Relaxed structures from a DFT study of SiI3 adsorbed on Mo(110)

They can include metastable forms and reference structures, such as a clean host or a free molecule. Learned potentials proposed many of the starting structures, and made any amorphous part.

A slab (I3Mo64Si), relaxed in rev-vdW-DF2 with the first 32 atoms held:
68
Lattice="10.9074 0 0 -3.6358 10.2836 0 0 0 25" pbc="T T F"
Mo 0 0 6
Mo 2.727 0 6
Mo 5.454 0 6
Mo 8.181 0 6
Mo -0.909 2.571 6
Mo 1.818 2.571 6
Mo 4.545 2.571 6
Mo 7.272 2.571 6
Mo -1.818 5.142 6
Mo 0.909 5.142 6
Mo 3.636 5.142 6
Mo 6.363 5.142 6
Mo -2.727 7.713 6
Mo 0 7.713 6
Mo 2.727 7.713 6
Mo 5.454 7.713 6
Mo 0.909 1.285 8.226
Mo 3.636 1.285 8.226
Mo 6.363 1.285 8.226
Mo 9.089 1.285 8.226
Mo 0 3.856 8.226
Mo 2.727 3.856 8.226
Mo 5.454 3.856 8.226
Mo 8.181 3.856 8.226
Mo -0.909 6.427 8.226
Mo 1.818 6.427 8.226
Mo 4.545 6.427 8.226
Mo 7.272 6.427 8.226
Mo -1.818 8.998 8.226
Mo 0.909 8.998 8.226
Mo 3.636 8.998 8.226
Mo 6.363 8.998 8.226
Mo 7.263 2.561 10.448
Mo 3.66 5.163 10.431
Mo 0.012 7.734 10.438
Mo 5.459 7.688 10.442
Mo 2.706 0.002 10.48
Mo 5.436 0.012 10.474
Mo -0.905 2.561 10.474
Mo 1.825 2.572 10.451
Mo 4.546 2.572 10.492
Mo -1.812 5.136 10.471
Mo 6.38 5.147 10.466
Mo 0.9 5.159 10.463
Mo -2.717 7.702 10.479
Mo 2.726 7.722 10.46
Mo 4.545 10.279 10.46
Mo 7.265 10.271 10.452
Mo 6.425 1.218 12.633
Mo 9.005 1.334 12.64
Mo 8.233 3.831 12.603
Mo 2.738 3.944 12.589
Mo 5.405 3.87 12.633
Mo -0.862 6.412 12.626
Mo 4.546 6.399 12.594
Mo 1.793 6.457 12.599
Mo 6.392 8.948 12.602
Mo -1.756 8.967 12.602
Mo 0.908 9.004 12.604
Mo 3.611 8.989 12.584
Mo 0.887 1.224 12.686
Mo 3.573 1.328 12.74
Mo 0.067 3.831 12.674
Mo 7.205 6.479 12.658
Si 1.816 2.699 14.464
I 10.197 0.222 14.929
I 8.634 5.487 14.909
I 5.357 2.178 14.971

A slab (I3Mo64Si), relaxed in rev-vdW-DF2 with the first 32 atoms held:
68
Lattice="10.9074 0 0 -3.6358 10.2836 0 0 0 25" pbc="T T F"
Mo 0 0 6
Mo 2.727 0 6
Mo 5.454 0 6
Mo 8.181 0 6
Mo -0.909 2.571 6
Mo 1.818 2.571 6
Mo 4.545 2.571 6
Mo 7.272 2.571 6
Mo -1.818 5.142 6
Mo 0.909 5.142 6
Mo 3.636 5.142 6
Mo 6.363 5.142 6
Mo -2.727 7.713 6
Mo 0 7.713 6
Mo 2.727 7.713 6
Mo 5.454 7.713 6
Mo 0.909 1.285 8.226
Mo 3.636 1.285 8.226
Mo 6.363 1.285 8.226
Mo 9.089 1.285 8.226
Mo 0 3.856 8.226
Mo 2.727 3.856 8.226
Mo 5.454 3.856 8.226
Mo 8.181 3.856 8.226
Mo -0.909 6.427 8.226
Mo 1.818 6.427 8.226
Mo 4.545 6.427 8.226
Mo 7.272 6.427 8.226
Mo -1.818 8.998 8.226
Mo 0.909 8.998 8.226
Mo 3.636 8.998 8.226
Mo 6.363 8.998 8.226
Mo -1.797 5.127 10.425
Mo 3.652 5.154 10.428
Mo 1.821 10.281 10.443
Mo 7.265 10.265 10.428
Mo 8.175 0.014 10.473
Mo -0.894 2.569 10.471
Mo 1.831 2.562 10.469
Mo 4.547 2.572 10.488
Mo 7.275 2.593 10.456
Mo 0.916 5.128 10.471
Mo 6.367 5.147 10.479
Mo -0.019 7.702 10.456
Mo 2.712 7.713 10.473
Mo 5.44 7.723 10.454
Mo 8.178 7.707 10.479
Mo -0.91 10.281 10.488
Mo 9.146 1.234 12.587
Mo 0.942 1.259 12.627
Mo 2.763 3.834 12.627
Mo 8.233 3.835 12.596
Mo 5.362 3.944 12.644
Mo -0.871 6.385 12.596
Mo 1.885 6.392 12.587
Mo 4.536 6.457 12.615
Mo 7.238 6.451 12.567
Mo 6.332 8.996 12.615
Mo -1.931 9.055 12.644
Mo 3.721 1.226 12.677
Mo 6.41 1.339 12.671
Mo -0.069 3.905 12.662
Mo 0.875 8.936 12.671
Mo 3.609 9.017 12.683
Si 1.995 10.158 14.506
I 1.376 2.883 14.918
I 6.806 3.211 14.925
I -0.759 7.939 14.925

A slab (I3Mo64Si), relaxed in rev-vdW-DF2 with the first 32 atoms held:
68
Lattice="10.9074 0 0 -3.6358 10.2836 0 0 0 25" pbc="T T F"
Mo 0 0 6
Mo 2.727 0 6
Mo 5.454 0 6
Mo 8.181 0 6
Mo -0.909 2.571 6
Mo 1.818 2.571 6
Mo 4.545 2.571 6
Mo 7.272 2.571 6
Mo -1.818 5.142 6
Mo 0.909 5.142 6
Mo 3.636 5.142 6
Mo 6.363 5.142 6
Mo -2.727 7.713 6
Mo 0 7.713 6
Mo 2.727 7.713 6
Mo 5.454 7.713 6
Mo 0.909 1.285 8.226
Mo 3.636 1.285 8.226
Mo 6.363 1.285 8.226
Mo 9.089 1.285 8.226
Mo 0 3.856 8.226
Mo 2.727 3.856 8.226
Mo 5.454 3.856 8.226
Mo 8.181 3.856 8.226
Mo -0.909 6.427 8.226
Mo 1.818 6.427 8.226
Mo 4.545 6.427 8.226
Mo 7.272 6.427 8.226
Mo -1.818 8.998 8.226
Mo 0.909 8.998 8.226
Mo 3.636 8.998 8.226
Mo 6.363 8.998 8.226
Mo 2.755 0.016 10.432
Mo -0.899 2.595 10.433
Mo 4.537 2.556 10.44
Mo -2.729 7.724 10.45
Mo 2.716 7.699 10.447
Mo -0.005 0.02 10.458
Mo 5.467 0.005 10.463
Mo 1.817 2.578 10.455
Mo 7.279 2.562 10.487
Mo 3.638 5.137 10.453
Mo 6.366 5.124 10.454
Mo 9.07 5.148 10.482
Mo 0.89 5.152 10.478
Mo 0 7.71 10.492
Mo 5.456 7.703 10.468
Mo 4.551 10.281 10.467
Mo 0.879 1.313 12.588
Mo 3.635 1.262 12.599
Mo 6.287 1.31 12.629
Mo 9.133 1.272 12.63
Mo 2.73 3.847 12.603
Mo 8.271 3.8 12.632
Mo 0.007 3.87 12.603
Mo 5.414 3.855 12.608
Mo 1.893 6.36 12.637
Mo 4.488 6.467 12.604
Mo 0.859 9.012 12.634
Mo 3.678 8.969 12.597
Mo -1.813 9.086 12.594
Mo 7.245 6.375 12.685
Mo -0.95 6.491 12.716
Mo 6.407 8.947 12.683
Si 8.076 7.909 14.473
I 7.723 0.319 14.898
I 6.822 4.564 14.921
I 0.793 7.33 14.965

A slab (I3Mo64Si), relaxed in rev-vdW-DF2 with the first 32 atoms held:
68
Lattice="10.9074 0 0 -3.6358 10.2836 0 0 0 25" pbc="T T F"
Mo 0 0 6
Mo 2.727 0 6
Mo 5.454 0 6
Mo 8.181 0 6
Mo -0.909 2.571 6
Mo 1.818 2.571 6
Mo 4.545 2.571 6
Mo 7.272 2.571 6
Mo -1.818 5.142 6
Mo 0.909 5.142 6
Mo 3.636 5.142 6
Mo 6.363 5.142 6
Mo -2.727 7.713 6
Mo 0 7.713 6
Mo 2.727 7.713 6
Mo 5.454 7.713 6
Mo 0.909 1.285 8.226
Mo 3.636 1.285 8.226
Mo 6.363 1.285 8.226
Mo 9.089 1.285 8.226
Mo 0 3.856 8.226
Mo 2.727 3.856 8.226
Mo 5.454 3.856 8.226
Mo 8.181 3.856 8.226
Mo -0.909 6.427 8.226
Mo 1.818 6.427 8.226
Mo 4.545 6.427 8.226
Mo 7.272 6.427 8.226
Mo -1.818 8.998 8.226
Mo 0.909 8.998 8.226
Mo 3.636 8.998 8.226
Mo 6.363 8.998 8.226
Mo 2.743 0.005 10.444
Mo 9.994 2.563 10.45
Mo 6.357 5.135 10.45
Mo 2.727 7.729 10.443
Mo 5.458 0.006 10.458
Mo 1.816 2.571 10.465
Mo 4.54 2.574 10.467
Mo 7.27 2.568 10.469
Mo -1.818 5.141 10.476
Mo 0.894 5.149 10.47
Mo 3.634 5.144 10.459
Mo -2.715 7.701 10.47
Mo -0.006 7.704 10.479
Mo 5.454 7.711 10.465
Mo -3.633 10.282 10.459
Mo 4.549 10.28 10.467
Mo 0.908 1.28 12.601
Mo 3.629 1.299 12.612
Mo 6.377 1.305 12.584
Mo 9.098 1.278 12.615
Mo -0.015 3.823 12.599
Mo 2.766 3.816 12.612
Mo 8.158 3.825 12.593
Mo 5.444 3.862 12.615
Mo 1.859 6.409 12.591
Mo 4.541 6.424 12.601
Mo 7.245 6.402 12.6
Mo -1.85 9.03 12.591
Mo 0.928 9.025 12.626
Mo 3.65 8.996 12.612
Mo 6.312 9.021 12.611
Mo -0.918 6.415 12.7
I 0.784 5.411 14.997
I -2.431 7.685 14.999
I 1.158 9.359 15.443
Si -0.15 7.506 16.741

A slab (I3Mo64Si), relaxed in rev-vdW-DF2 with the first 32 atoms held:
68
Lattice="10.9074 0 0 -3.6358 10.2836 0 0 0 25" pbc="T T F"
Mo 0 0 6
Mo 2.727 0 6
Mo 5.454 0 6
Mo 8.181 0 6
Mo -0.909 2.571 6
Mo 1.818 2.571 6
Mo 4.545 2.571 6
Mo 7.272 2.571 6
Mo -1.818 5.142 6
Mo 0.909 5.142 6
Mo 3.636 5.142 6
Mo 6.363 5.142 6
Mo -2.727 7.713 6
Mo 0 7.713 6
Mo 2.727 7.713 6
Mo 5.454 7.713 6
Mo 0.909 1.285 8.226
Mo 3.636 1.285 8.226
Mo 6.363 1.285 8.226
Mo 9.089 1.285 8.226
Mo 0 3.856 8.226
Mo 2.727 3.856 8.226
Mo 5.454 3.856 8.226
Mo 8.181 3.856 8.226
Mo -0.909 6.427 8.226
Mo 1.818 6.427 8.226
Mo 4.545 6.427 8.226
Mo 7.272 6.427 8.226
Mo -1.818 8.998 8.226
Mo 0.909 8.998 8.226
Mo 3.636 8.998 8.226
Mo 6.363 8.998 8.226
Mo 2.731 0.028 10.437
Mo 10.004 2.548 10.448
Mo 1.81 2.577 10.439
Mo 7.272 2.569 10.445
Mo 6.337 5.138 10.441
Mo 2.749 7.722 10.439
Mo 0 0.001 10.494
Mo 5.46 0.001 10.454
Mo 4.532 2.576 10.472
Mo 0.908 5.141 10.475
Mo 3.622 5.147 10.487
Mo 9.09 5.135 10.459
Mo 0.009 7.711 10.473
Mo 5.451 7.716 10.45
Mo 8.174 7.715 10.466
Mo 4.559 10.271 10.477
Mo 0.943 1.264 12.647
Mo 3.623 1.281 12.599
Mo 6.352 1.274 12.606
Mo 8.999 1.34 12.62
Mo 2.768 3.837 12.634
Mo 5.54 3.801 12.623
Mo 8.181 3.838 12.59
Mo 0.016 3.868 12.597
Mo 7.226 6.378 12.591
Mo 1.767 6.471 12.642
Mo 4.462 6.458 12.635
Mo -1.741 9.045 12.614
Mo 0.946 9.004 12.592
Mo 3.651 8.978 12.607
Mo -0.976 6.466 12.705
Mo 6.411 8.983 12.727
Si -2.699 7.668 14.411
I 4.337 4.75 14.94
I 0.388 5.428 14.945
I 10.286 0.679 14.965
